Relaxed structures: P63/mmc Zr3Al3C5(0001) on Fm-3m Co(111)

4 cells of Zr3Al3C5(0001) on 7 of Co(111), with [1-210] along [2-31]; the film is strained by −2.0% and −2.0% in the plane and +1.3% along its normal. The learned potential PET-MAD placed the film on the substrate, for up to three pairs of terminations. DFT then relaxed up to 6 Å on each side of the interface, with the rest of the substrate held and the rest of the film rigid, and the same atoms of each slab alone.

The interface (12 Al, 20 C, 42 Co and 12 Zr atoms), relaxed in r2SCAN+rVV10:
86
Lattice="-1.2382 6.4341 0 -4.953 -4.2894 0 0 0 38.4" pbc="T T F"
Co -4.953 -1.43 6.948
Co -2.477 -1.43 6.948
Co -3.715 0.715 6.948
Co -1.238 0.715 6.948
Co -4.953 2.86 6.948
Co -2.477 2.86 6.948
Co -1.238 5.004 6.948
Co -4.953 -2.86 8.97
Co -3.715 -0.715 8.97
Co -1.238 -0.715 8.97
Co -4.953 1.43 8.97
Co -2.477 1.43 8.97
Co -3.715 3.574 8.97
Co -1.238 3.575 8.97
Co -3.715 -2.145 10.992
Co -4.953 0 10.992
Co -2.477 0 10.992
Co 0 0 10.992
Co -3.715 2.145 10.992
Co -1.238 2.145 10.992
Co -2.477 4.289 10.992
Co -4.949 -1.422 13.01
Co -2.478 -1.427 12.998
Co -3.71 0.715 12.998
Co -1.236 0.71 13
Co -4.952 2.86 12.991
Co -2.471 2.852 13.007
Co -1.248 5.002 13.006
Co -4.96 -2.865 15.001
Co -4.946 1.426 14.985
Co -2.457 1.412 15.049
Co -3.714 3.593 14.989
Co -3.701 -0.694 15.055
Co -1.255 -0.717 15.056
Co -1.238 3.575 15.051
Co -3.732 -2.164 16.948
Co -6.156 2.132 16.944
Co -3.718 2.173 16.912
Co -4.943 0.024 17.026
Co -1.218 2.153 17.042
Co -2.491 4.277 17.04
Co -2.469 0.017 17.164
Al -3.032 -1.665 19.227
Al -0.594 0.511 19.227
Al -3.692 1.534 19.224
Al -1.198 3.699 19.234
C -4.91 -2.014 20.116
C -2.44 0.125 20.08
C -5.541 1.202 20.11
C -3.053 3.338 20.111
Zr -4.915 2.986 21.549
Zr -4.299 -0.234 21.552
Zr -1.821 1.918 21.552
Zr -2.434 5.129 21.552
C -3.059 -1.659 22.884
C -0.582 0.482 22.884
C -3.675 1.556 22.884
C -1.2 3.701 22.884
Zr -4.915 -2.019 24.258
Zr -2.439 0.126 24.255
Zr -5.534 1.198 24.258
Zr -3.058 3.343 24.258
C -4.296 -0.231 25.671
C -1.819 1.914 25.671
C -4.915 2.986 25.671
C -2.438 5.131 25.671
Zr -3.058 -1.66 26.943
Zr -0.582 0.485 26.943
Zr -3.677 1.557 26.943
Zr -1.201 3.702 26.943
C -4.915 -2.017 28.379
C -2.439 0.127 28.379
C -5.534 1.2 28.379
C -3.058 3.344 28.379
Al -4.296 -0.229 29.273
Al -1.82 1.915 29.273
Al -4.915 2.988 29.273
Al -2.439 5.132 29.273
C -4.297 -0.237 31.238
C -1.821 1.908 31.238
C -4.916 2.98 31.238
C -2.44 5.125 31.238
Al -4.916 -2.024 31.474
Al -2.44 0.121 31.474
Al -5.535 1.193 31.474
Al -3.059 3.338 31.474

The strained slab of P63/mmc Zr3Al3C5(0001) alone (12 Al, 20 C and 12 Zr atoms), relaxed in r2SCAN+rVV10:
44
Lattice="-1.2382 6.4341 0 -4.953 -4.2894 0 0 0 25.6" pbc="T T F"
Al -3.057 -1.654 6.719
Al -0.58 0.491 6.718
Al -3.676 1.563 6.719
Al -1.199 3.708 6.719
C -4.914 -2.011 7.336
C -2.438 0.134 7.336
C -5.533 1.206 7.336
C -3.057 3.351 7.336
Zr -4.297 -0.228 8.996
Zr -1.82 1.917 8.996
Zr -4.916 2.989 8.996
Zr -2.439 5.134 8.996
C -3.058 -1.657 10.252
C -0.582 0.488 10.252
C -3.677 1.56 10.252
C -1.201 3.705 10.252
Zr -4.915 -2.014 11.654
Zr -2.439 0.131 11.654
Zr -5.535 1.203 11.654
Zr -3.058 3.348 11.654
C -4.297 -0.228 13.056
C -1.82 1.916 13.056
C -4.916 2.989 13.056
C -2.44 5.133 13.056
Zr -3.059 -1.657 14.328
Zr -0.583 0.487 14.328
Zr -3.678 1.559 14.328
Zr -1.202 3.704 14.328
C -4.916 -2.015 15.764
C -2.44 0.13 15.764
C -5.535 1.202 15.764
C -3.059 3.347 15.764
Al -4.297 -0.227 16.659
Al -1.821 1.918 16.659
Al -4.916 2.99 16.659
Al -2.44 5.135 16.659
C -4.298 -0.234 18.624
C -1.822 1.911 18.624
C -4.917 2.983 18.624
C -2.441 5.128 18.624
Al -4.917 -2.021 18.86
Al -2.441 0.124 18.86
Al -5.536 1.196 18.86
Al -3.06 3.341 18.86

The interface (12 Al, 20 C, 42 Co and 12 Zr atoms), relaxed in r2SCAN+rVV10:
86
Lattice="-1.2382 6.4341 0 -4.953 -4.2894 0 0 0 38.4" pbc="T T F"
Co -4.953 -1.43 7.209
Co -2.477 -1.43 7.209
Co -3.715 0.715 7.209
Co -1.238 0.715 7.209
Co -4.953 2.86 7.209
Co -2.477 2.86 7.209
Co -1.238 5.004 7.209
Co -4.953 -2.86 9.231
Co -3.715 -0.715 9.231
Co -1.238 -0.715 9.231
Co -4.953 1.43 9.231
Co -2.477 1.43 9.231
Co -3.715 3.574 9.231
Co -1.238 3.575 9.231
Co -3.715 -2.145 11.253
Co -4.953 0 11.253
Co -2.477 0 11.253
Co 0 0 11.253
Co -3.715 2.145 11.253
Co -1.238 2.145 11.253
Co -2.477 4.289 11.253
Co -3.724 0.722 13.243
Co -4.964 -1.412 13.256
Co -2.486 -1.427 13.275
Co -1.257 0.714 13.258
Co -4.952 2.863 13.257
Co -2.481 2.869 13.273
Co -1.25 5.014 13.276
Co -4.975 -2.845 15.205
Co -3.736 -0.666 15.28
Co -1.266 -0.707 15.336
Co -4.948 1.434 15.289
Co -2.52 1.438 15.284
Co -3.721 3.594 15.332
Co -1.27 3.606 15.334
Co -3.833 -2.037 17.142
Co -1.294 2.054 17.156
Co -6.095 2.203 17.16
Co -5.002 -0.035 17.345
Co -2.467 0.052 17.338
Co -3.777 2.212 17.36
Co -2.519 4.333 17.412
C -4.382 -1.028 19.34
C -1.956 1.173 19.327
C -5.062 2.183 19.337
Al -3.133 -2.475 19.379
Al -0.753 -0.307 19.358
Al -1.313 2.975 19.361
Al -3.803 0.77 19.537
C -2.554 4.356 19.544
Al -4.425 -1.046 21.41
Al -1.916 1.157 21.408
Al -5.077 2.225 21.408
Al -2.562 4.357 21.461
C -3.805 0.78 22.076
C -3.195 -2.445 22.19
C -0.712 -0.276 22.194
C -1.317 2.921 22.196
Zr -5.046 -2.797 23.735
Zr -2.568 -0.652 23.718
Zr -5.665 0.419 23.72
Zr -3.189 2.566 23.718
C -4.426 -1.008 24.989
C -1.949 1.137 24.989
C -5.045 2.209 24.989
C -2.568 4.354 24.989
Zr -3.188 -2.438 26.392
Zr -0.711 -0.293 26.392
Zr -3.807 0.779 26.392
Zr -1.331 2.924 26.392
C -5.047 -2.796 27.802
C -2.57 -0.652 27.802
C -5.666 0.42 27.802
C -3.189 2.565 27.802
Zr -4.428 -1.008 29.039
Zr -1.952 1.137 29.039
Zr -5.048 2.209 29.039
Zr -2.571 4.354 29.039
C -3.187 -2.438 30.817
C -0.711 -0.293 30.817
C -3.806 0.78 30.817
C -1.33 2.924 30.817
Al -5.044 -2.795 31.297
Al -2.567 -0.65 31.297
Al -5.663 0.422 31.297
Al -3.187 2.567 31.297

The strained slab of P63/mmc Zr3Al3C5(0001) alone (12 Al, 20 C and 12 Zr atoms), relaxed in r2SCAN+rVV10:
44
Lattice="-1.2382 6.4341 0 -4.953 -4.2894 0 0 0 25.6" pbc="T T F"
Al -3.228 -2.402 6.732
Al -0.752 -0.257 6.731
Al -3.848 0.815 6.731
Al -1.371 2.96 6.732
C -4.466 -0.97 6.958
C -1.99 1.175 6.958
C -5.085 2.247 6.958
C -2.608 4.392 6.958
Al -4.464 -0.97 8.925
Al -1.988 1.175 8.925
Al -5.084 2.247 8.925
Al -2.607 4.392 8.925
C -3.226 -2.4 9.818
C -0.75 -0.255 9.818
C -3.845 0.817 9.818
C -1.369 2.962 9.818
Zr -5.083 -2.758 11.25
Zr -2.607 -0.613 11.25
Zr -5.703 0.459 11.249
Zr -3.226 2.604 11.25
C -4.464 -0.971 12.577
C -1.988 1.174 12.577
C -5.083 2.247 12.577
C -2.607 4.391 12.577
Zr -3.226 -2.4 13.979
Zr -0.75 -0.256 13.979
Zr -3.845 0.817 13.979
Zr -1.369 2.962 13.979
C -5.085 -2.759 15.39
C -2.608 -0.614 15.39
C -5.704 0.458 15.39
C -3.228 2.603 15.39
Zr -4.467 -0.97 16.627
Zr -1.99 1.174 16.627
Zr -5.086 2.247 16.627
Zr -2.609 4.391 16.627
C -3.225 -2.4 18.404
C -0.749 -0.255 18.404
C -3.844 0.817 18.404
C -1.368 2.962 18.404
Al -5.082 -2.757 18.885
Al -2.606 -0.612 18.885
Al -5.701 0.46 18.885
Al -3.225 2.605 18.885
